Relaxed surfaces of Zr5Pt2In4 (Cmmm)

Miller indices refer to the conventional cell with roughly a = 4.3 Å, b = 32.2 Å, c = 3.2 Å. A slab's termination, or an adsorbate's site, needn't be the most stable one. Unless it was free, the lattice is the bulk crystal's, which may come from another functional.

A (010) slab (4 In, 2 Pt and 5 Zr atoms), relaxed in r2SCAN with the first 4 atoms held:
11
Lattice="3.2145 0 0 0 4.3328 0 0 0 29.6381" pbc="T T F"
In 1.607 0 12.708
Zr 0 2.166 14.279
In 1.607 0 15.865
Zr 0 2.166 17.423
Zr 0 0 7.729
Pt 1.607 2.166 8.189
Pt 1.607 0 9.974
Zr 0 2.166 10.821
In 1.607 0 19.001
Zr 0 2.166 20.603
In 1.607 0 22.108

A (111) slab (20 In, 10 Pt and 25 Zr atoms), relaxed in r2SCAN:
55
Lattice="5.395 0 0 -1.7399 16.5905 0 0 0 26.4527" pbc="T T F"
In -0.992 11.714 7.621
Pt -0.852 8.947 7.698
Zr 1.85 9.844 7.725
In -1.024 14.808 7.79
In 0.711 1.369 7.971
Zr 1.699 13.237 7.96
Zr 1.687 16.378 8.178
In 0.656 4.443 8.325
Zr 3.407 2.879 8.445
Pt 1.081 7.125 8.457
Zr 3.714 6.524 8.693
Pt 2.455 8.783 10.092
Zr -0.21 9.545 10.205
In 2.494 11.498 10.325
Zr -0.207 13.043 10.439
In 2.498 14.635 10.549
Zr -0.231 16.182 10.655
In 4.231 1.145 10.786
Zr 1.509 2.734 10.888
In 4.199 4.305 11.017
Zr 1.456 6.21 11.051
Pt 4.156 7.038 11.304
Pt 0.556 8.556 12.72
Zr 3.228 9.475 12.726
In 0.586 11.28 12.903
Zr 3.295 12.851 12.995
In 0.604 14.434 13.115
Zr 3.304 15.988 13.226
In 2.349 0.951 13.337
Zr 5.053 2.534 13.457
In 2.367 4.105 13.55
Zr -0.274 5.911 13.727
Pt 2.397 6.83 13.733
Pt 4.193 8.348 15.149
Zr 1.497 9.175 15.402
In 4.15 11.08 15.436
Zr 1.445 12.651 15.565
In -1.278 14.241 15.666
Zr 1.445 15.794 15.798
In 0.455 0.751 15.904
Zr 3.16 2.342 16.014
In 0.46 3.887 16.128
Zr 3.163 5.84 16.247
Pt 0.498 6.602 16.361
Zr -0.76 8.861 17.759
Pt 1.872 8.26 17.996
Zr -0.453 12.506 18.008
In 2.298 10.942 18.128
Zr -0.473 15.598 18.275
Zr 1.254 2.148 18.493
In 2.243 14.017 18.482
In 3.977 0.578 18.663
Zr 1.103 5.542 18.728
In 3.946 3.671 18.831
Pt 3.805 6.438 18.755

A (101) slab (32 In, 16 Pt and 40 Zr atoms), relaxed in r2SCAN:
88
Lattice="5.395 0 0 0 33.0803 0 0 0 24.0356" pbc="T T F"
In 4.451 14.973 7.39
In 4.451 18.107 7.39
In 4.443 11.884 7.466
In 4.443 21.196 7.466
Pt 4.303 9.122 7.651
Zr 1.555 9.98 7.721
Zr 1.746 13.425 7.716
Zr 1.745 16.54 7.698
Zr 1.746 19.656 7.716
Zr 1.555 23.101 7.721
Pt 4.303 23.959 7.651
In 2.786 1.585 8.47
In 2.786 31.495 8.47
In 2.85 4.683 8.617
Pt 2.409 7.373 8.619
Pt 2.409 25.708 8.619
In 2.85 28.398 8.617
Zr 0.076 0 8.799
Zr 0.094 3.119 8.831
Zr 5.183 6.798 8.828
Zr 5.183 26.282 8.828
Zr 0.094 29.961 8.831
Zr 3.758 9.935 10.103
Zr 3.758 23.146 10.103
Pt 1.074 9.128 10.189
In 0.969 11.848 10.206
Zr 3.662 13.403 10.183
In 0.952 14.996 10.21
Zr 3.673 16.54 10.18
In 0.952 18.085 10.21
Zr 3.662 19.678 10.183
In 0.969 21.233 10.206
Pt 1.074 23.953 10.189
Zr 1.991 6.554 11.229
Zr 1.991 26.526 11.229
Zr 1.991 0 11.261
In 4.66 1.556 11.3
Zr 1.97 3.155 11.29
In 4.669 4.731 11.301
In 4.669 28.349 11.301
Zr 1.97 29.926 11.29
In 4.66 31.524 11.3
Pt 4.683 7.48 11.397
Pt 4.683 25.6 11.397
Pt 2.802 9.06 12.638
Pt 2.802 24.021 12.638
In 2.817 11.809 12.735
Zr 0.121 13.386 12.746
In 2.826 14.984 12.736
In 2.826 18.096 12.736
Zr 0.121 19.695 12.746
In 2.817 21.271 12.735
Zr 0.099 9.986 12.807
Zr 0.1 16.54 12.774
Zr 0.099 23.095 12.807
In 1.139 1.545 13.826
In 1.121 4.693 13.829
Pt 1.016 7.413 13.846
Pt 1.016 25.668 13.846
In 1.121 28.388 13.829
In 1.139 31.536 13.826
Zr 3.812 0 13.856
Zr 3.823 3.138 13.852
Zr 3.728 6.605 13.933
Zr 3.728 26.475 13.933
Zr 3.823 29.943 13.852
Zr 2.303 9.742 15.207
Zr 1.996 13.421 15.205
Zr 2.015 16.54 15.237
Zr 1.996 19.659 15.205
Zr 2.303 23.338 15.207
Pt 5.077 9.168 15.416
In 4.636 11.858 15.419
In 4.636 21.223 15.419
Pt 5.077 23.913 15.416
In 4.7 14.955 15.565
In 4.7 18.126 15.565
Zr 0.346 0 16.338
Zr 0.345 3.116 16.32
Zr 0.536 6.561 16.314
Zr 0.536 26.52 16.314
Zr 0.345 29.965 16.32
Pt 3.183 7.419 16.384
Pt 3.183 25.662 16.384
In 3.035 1.567 16.646
In 3.043 4.656 16.57
In 3.043 28.425 16.57
In 3.035 31.513 16.646

A (1 11 0) slab (20 In, 10 Pt and 25 Zr atoms), relaxed in r2SCAN with the first 22 atoms held:
55
Lattice="3.2145 0 0 0 29.0079 0 0 0 27.5847" pbc="T T F"
Zr 0 3.24 12.114
In 1.607 0.376 12.441
Pt 1.607 8.216 12.544
Zr 0 26.709 12.496
Zr 0 21.357 12.609
In 1.607 24.025 12.564
Pt 1.607 5.489 12.673
Zr 0 16.004 12.721
In 1.607 18.688 12.654
In 1.607 13.329 12.776
Zr 0 10.465 13.103
Zr 0 6.8 14.584
In 1.607 3.936 14.912
Zr 0 1.26 14.967
Pt 1.607 11.775 15.015
In 1.607 27.584 15.034
Pt 1.607 9.049 15.144
In 1.607 22.248 15.124
Zr 0 24.916 15.079
In 1.607 16.888 15.247
Zr 0 19.564 15.191
Zr 0 14.024 15.574
In 1.607 11.524 7.508
In 1.607 16.817 7.482
In 1.607 22.101 7.513
Pt 1.607 0.956 7.733
In 1.607 6.205 7.728
Zr 0 14.168 7.733
Zr 0 19.523 7.676
Zr 0 8.887 7.844
Zr 0 3.176 8.327
Zr 0 28.703 9.706
In 1.607 25.908 9.795
Pt 1.607 4.68 10.028
Zr 0 23.221 9.977
Zr 0 17.744 10.148
In 1.607 20.472 10.113
In 1.607 15.094 10.18
Pt 1.607 1.96 10.26
In 1.607 9.75 10.295
Zr 0 12.392 10.259
Zr 0 6.944 10.669
Zr 0 10.451 16.951
Zr 0 4.779 17.369
In 1.607 7.454 17.441
Pt 1.607 15.319 17.402
Zr 0 28.475 17.493
Zr 0 23.092 17.587
In 1.607 2.128 17.705
Pt 1.607 12.563 17.742
In 1.607 25.809 17.756
Zr 0 17.633 17.939
In 1.607 20.449 17.881
Zr 0 14.196 19.28
Pt 1.607 16.394 19.91
